Relaxed structures: amorphous La75Si25 oxide

A learned potential made each cell by melting and quenching, and DFT then relaxed it at 0 K.

A cell of the glass, with its volume free (La28O60Si9), relaxed in r2SCAN+rVV10:
97
Lattice="11.4279 0 0 0 11.4279 0 0 0 11.4279" pbc="T T T"
O 10.941 7.471 0.049
O 7.035 6.73 0.06
O 3.797 4.523 0.286
Si 10.538 4.533 0.418
O 0.736 4.626 0.443
O 2.96 8.979 0.401
O 1.74 1.641 0.557
O 7.447 2.297 0.559
O 5.29 0.135 0.708
O 10.214 2.927 0.654
La 7.674 11.247 1.435
La 8.758 7.674 1.515
O 9.845 5.314 1.668
La 11.196 1.052 1.811
La 5.123 5.995 1.801
O 6.666 9.01 1.929
O 4.505 2.193 1.951
La 2.523 3.499 2.143
Si 4.761 0.617 2.246
O 2.688 6.587 2.267
O 9.682 9.954 2.258
La 8.398 3.396 2.367
O 3.365 11.228 2.494
O 6.677 4.763 2.64
La 2.213 8.843 2.561
O 9.001 1.205 2.911
O 0.554 2.735 3.179
O 5.941 0.189 3.274
O 11.346 8.201 3.299
O 0.611 10.686 3.342
Si 10.71 9.698 3.512
O 8.577 6.878 3.631
O 4.024 4.537 3.825
O 5.356 7.034 3.903
La 10.727 6.056 4.036
La 5.934 9.293 4.245
O 3.48 9.151 4.433
O 3.211 2.195 4.59
O 9.148 3.956 4.906
La 7.024 5.64 4.851
O 9.968 9.989 4.927
Si 4.298 3.372 4.96
La 2.597 11.276 5.04
O 5.896 3.055 5.124
La 3.326 6.506 5.109
La 8.823 0.794 5.185
O 1.197 5.392 5.267
La 0.91 3.027 5.513
O 11.02 1.13 5.855
O 7.169 7.844 5.914
O 7.371 10.645 6.026
O 10.379 7.08 6.06
O 3.884 4.038 6.418
Si 9.172 3.848 6.567
La 9.114 8.753 6.745
O 1.659 10.183 6.758
O 4.995 8.948 6.873
O 5.46 6.268 6.962
O 8.529 2.399 7.052
O 10.682 4.082 7.096
Si 6.061 7.757 7.128
O 4.374 0.668 7.232
O 8.057 4.899 7.162
O 1.919 1.81 7.292
O 2.668 6.911 7.277
La 6.161 2.965 7.491
La 0.435 6.176 7.592
La 0.088 0.128 7.841
Si 3.179 1.25 8.16
La 6.372 10.847 8.152
La 3.007 9.001 8.287
O 6.891 8.081 8.504
La 3.981 5.292 8.643
O 8.991 10.827 8.598
O 9.937 7.568 8.913
O 2.349 0.161 9.11
O 6.685 1.486 9.204
O 3.719 2.422 9.196
O 11.008 1.802 9.283
O 1.767 5.075 9.282
O 6.237 4.327 9.434
O 1.051 7.977 9.389
La 7.923 6.014 9.463
O 4.711 10.152 9.64
La 8.893 2.308 9.957
O 4.072 7.165 9.98
Si 10.989 8.156 10.024
La 1.311 2.958 10.054
O 10.756 9.789 10.153
Si 9.249 10.464 10.175
O 9.779 4.761 10.4
O 8.045 9.594 10.838
La 5.397 2.711 11.111
La 5.655 8.641 11.055
O 9.398 0.324 11.166
La 2.066 6.584 11.275
La 3.1 11.17 11.287

A cell of the glass, with its volume free (La28O60Si9), relaxed in r2SCAN+rVV10:
97
Lattice="11.4627 0 0 0 11.4627 0 0 0 11.4627" pbc="T T T"
O 1.518 3.738 0.402
O 3.501 5.482 0.733
O 10.014 1.334 0.758
La 5.851 6.039 0.834
O 9.863 7.292 0.907
La 0.419 9.22 0.927
La 7.729 10.613 0.944
O 7.509 3.67 1.124
O 1.234 7.027 1.089
La 5.76 2.207 1.22
La 11.257 5.249 1.335
Si 2.761 4.155 1.352
La 4.043 10.123 1.793
O 3.709 2.967 1.881
O 4.928 8.129 2.164
O 5.95 0.106 2.284
O 7.695 6.479 2.31
Si 9.078 7.319 2.332
O 2.032 4.711 2.74
O 8.694 8.89 2.688
O 10.458 3.574 2.902
La 2.846 6.994 2.914
O 2.17 9.186 2.857
O 11.225 10.313 2.87
O 5.081 5.483 3.028
La 10.898 1.075 3.085
La 8.226 4.13 3.253
O 10.041 6.618 3.448
O 8.669 11.433 3.528
O 6.371 2.758 3.829
O 1.376 2.128 3.914
Si 8.635 9.888 4.019
La 4.175 3.849 4.324
La 6.073 7.207 4.315
La 0.548 4.229 4.535
O 4.052 11.049 4.542
O 7.128 9.683 4.631
La 6.27 0.579 4.737
O 1.45 6.602 4.739
La 0.691 9.411 4.831
O 7.743 5.509 4.978
O 9.611 9.32 5.195
O 0.094 0.228 5.437
O 4.252 8.433 5.494
La 2.221 1.163 5.729
O 4.94 5.557 5.839
O 9.35 3.175 5.937
La 9.408 6.872 5.944
Si 4.057 10.014 5.852
O 2.368 3.756 6.069
O 4.942 2.386 6.284
La 6.772 4.057 6.536
O 7.113 7.545 6.528
O 2.586 10.302 6.545
O 11.035 5.102 6.625
O 5.31 10.537 6.781
O 0.126 7.978 6.871
La 1.768 6.194 6.989
O 7.881 0.481 7.079
La 7.728 9.641 7.06
Si 9.843 4.125 7.178
La 10.26 0.884 7.311
O 8.708 5.186 7.683
La 5.111 7.276 7.722
O 1.388 1.548 8.048
La 3.574 3.124 8.121
O 9.428 8.273 8.208
O 2.947 7.668 8.298
Si 11.051 8.629 8.287
O 11.349 10.223 8.278
O 10.272 3.14 8.363
O 5.321 4.944 8.419
O 6.865 2.955 8.895
La 6.087 0.493 8.976
O 2.015 4.708 8.973
O 6.373 9.19 8.959
O 3.942 0.971 9.173
La 2.145 10.813 9.187
Si 6.146 4.247 9.64
O 0.11 7.807 9.606
O 9.994 1.024 9.685
La 0.642 3.034 9.822
La 9.136 6.767 10.1
O 7.276 5.249 10.253
O 4.969 7.486 10.406
La 2.504 7.021 10.483
Si 6.028 8.732 10.49
La 8.689 2.89 10.678
O 5.156 3.723 10.784
O 10.314 4.706 10.786
O 0.698 0.224 10.988
Si 10.532 0.303 11.037
O 7.151 1.008 11.065
O 2.477 9.383 11.146
O 5.574 10.101 11.242
O 7.366 8.177 11.25
O 9.874 10.307 11.338

A cell of the glass, with its volume free (La28O60Si9), relaxed in r2SCAN+rVV10:
97
Lattice="11.469 0 0 0 11.469 0 0 0 11.469" pbc="T T T"
Si 10.056 0.449 0.004
O 6.904 9.008 0.004
Si 7.409 10.557 0.002
O 3.158 4.305 0.132
O 6.775 5.941 0.08
O 4.013 0.225 0.194
O 3.6 6.942 0.398
O 0.903 3.356 1.034
O 0.716 8.029 1.033
La 8.649 7.317 1.087
La 3.142 9.476 1.079
O 7.098 11.404 1.369
Si 2.386 3.766 1.532
O 10.194 5.622 1.51
O 1.629 11.154 1.485
O 10.477 0.472 1.555
La 5.438 1.935 1.605
O 3.079 2.403 2.05
La 5.175 6.237 2.227
La 11.28 9.788 2.359
O 8.633 9.235 2.523
O 2.53 4.987 2.586
O 4.674 8.622 2.616
O 5.371 4.069 2.814
O 7.507 6.474 2.951
La 8.84 0.722 3.12
La 0.486 6.113 3.179
O 7.124 2.094 3.295
La 6.322 10.002 3.261
O 2.006 9.352 3.36
O 4.768 0.237 3.461
La 2.401 0.488 3.696
O 10.817 7.888 3.907
La 7.627 4.242 4.021
O 10.614 10.773 4.371
O 4.695 6.374 4.488
O 9.678 2.656 4.574
La 8.632 7.99 4.622
La 3.667 4.248 4.733
O 0.226 4.5 4.87
La 3.619 8.548 4.925
O 0.679 1.795 5.065
O 7.646 11.267 5.134
O 1.841 7.044 5.25
Si 11.136 3.052 5.251
O 6.315 8.565 5.36
O 3.544 2.031 5.586
O 6.08 3.882 5.626
O 2.349 10.663 5.645
La 5.726 1.379 5.675
La 0.456 9.116 5.722
O 8.34 5.992 5.96
La 9.807 0.508 6.178
La 6.004 6.21 6.489
O 9.251 8.935 6.743
O 10.746 2.892 6.929
O 3.899 5.228 6.86
La 2.007 0.915 7.141
O 5.116 11.025 7.072
La 7.089 9.864 7.225
O 0.031 10.974 7.256
La 1.752 6.204 7.446
O 1.718 3.657 7.583
O 11.401 7.781 7.67
O 2.891 8.342 7.687
La 9.396 6.654 7.969
O 8.821 0.043 8.191
O 5.928 2.025 8.167
Si 0.214 3.534 8.174
O 7.009 7.73 8.303
O 11.099 5.022 8.511
La 4.23 3.683 8.576
La 10.582 9.88 8.964
O 2.226 10.7 8.954
O 6.099 5.17 9.149
Si 2.625 9.143 9.059
O 3.118 1.793 9.267
La 7.895 1.949 9.282
La 4.657 0.094 9.371
O 0.134 2.648 9.513
O 3.363 5.89 9.489
O 8.497 4.523 10.008
La 5.547 7.431 10.02
O 1.409 8.466 10.006
O 3.972 9.156 10.003
O 6.846 11.416 10.214
Si 6.936 4.682 10.483
O 10.414 7.537 10.499
O 11.309 0.014 10.554
O 6.365 3.245 10.998
Si 2.837 5.815 10.997
O 1.174 5.992 10.96
Si 0.489 7.515 10.996
La 1.827 1.233 11.201
O 9.346 1.867 11.178
La 10.604 4.191 11.158
O 9.067 10.575 11.229

A cell of the glass, with its volume free (La28O60Si9), relaxed in r2SCAN+rVV10:
97
Lattice="11.4741 0 0 0 11.4741 0 0 0 11.4741" pbc="T T T"
O 10.999 8.642 0.449
O 0.626 2.483 0.585
La 6.456 8.051 0.709
La 10.088 6.561 0.796
La 6.079 4.063 1.008
O 5.026 6.257 1.02
La 5.421 11.467 1.049
O 3.665 3.466 1.376
O 4.567 8.965 1.521
O 9.584 0.96 1.578
O 2.128 6.774 1.586
La 9.607 10.16 1.567
La 1.528 4.375 1.711
La 2.25 9.668 1.736
O 8.587 7.889 1.842
O 8.283 4.769 1.935
O 6.21 1.967 2.194
O 10.763 4.986 2.657
O 6.909 10.307 2.683
O 0.369 10.613 2.729
O 3.822 11.469 2.684
La 3.982 6.635 3.112
Si 9.265 4.408 3.163
La 11.289 1.314 3.293
O 5.44 4.729 3.403
O 1.887 2.487 3.455
La 7.774 0.947 3.613
La 4.43 2.484 3.692
O 9.352 2.859 3.665
O 2.682 8.878 3.868
O 9.407 10.662 4.088
La 8.138 8.542 4.236
La 4.861 9.989 4.159
O 2.326 4.864 4.308
O 5.757 7.58 4.421
O 8.955 5.203 4.585
O 5.628 0.735 4.681
Si 1.8 3.379 4.826
La 0.178 6.029 4.778
O 10.387 7.967 4.921
La 0.658 9.646 5.058
O 0.247 3.444 5.244
La 6.615 5.37 5.289
O 11.366 0.536 5.622
O 2.735 2.685 5.949
O 5.558 3.343 5.87
O 7.276 10.087 5.91
O 8.207 1.531 6.141
O 1.375 7.568 6.173
O 7.862 7.342 6.33
La 9.648 3.391 6.492
La 9.314 10.987 6.547
O 4.755 10.136 6.687
O 2.161 10.591 6.738
La 6.081 0.992 6.817
O 11.089 5.427 6.884
La 1.204 1.254 7.431
La 9.884 7.314 7.371
La 6.319 8.477 7.5
O 10.848 9.518 7.46
Si 3.389 9.937 7.508
La 4.157 3.997 7.641
Si 1.984 7.242 7.618
O 2.593 5.755 7.787
O 5.882 5.891 7.805
O 3.216 8.344 7.883
O 8.784 4.935 8.132
O 10.881 2.519 8.312
O 5.959 2.626 8.55
O 8.081 9.635 8.658
O 2.333 2.907 8.775
O 0.866 7.311 8.825
O 3.698 10.717 8.935
La 0.599 4.622 8.958
O 7.128 0.493 9.344
Si 5.871 5.93 9.443
O 1.249 11.405 9.608
Si 8.818 5.386 9.668
La 11.34 9.355 9.739
O 9.416 6.933 9.825
Si 6.541 1.981 9.908
O 5.613 7.495 9.864
Si 8.025 10.67 9.905
O 4.695 4.951 9.984
Si 2.604 10.678 10.164
O 7.264 5.486 10.267
O 9.554 11.116 10.314
O 9.894 4.569 10.603
O 2.226 9.169 10.625
O 7.728 2.686 10.723
O 5.279 1.832 10.922
O 1.777 4.93 10.908
La 10.032 2.061 11.023
La 2.869 2.375 10.973
La 3.175 6.773 10.952
O 7.299 10.132 11.251
O 3.171 11.458 11.445
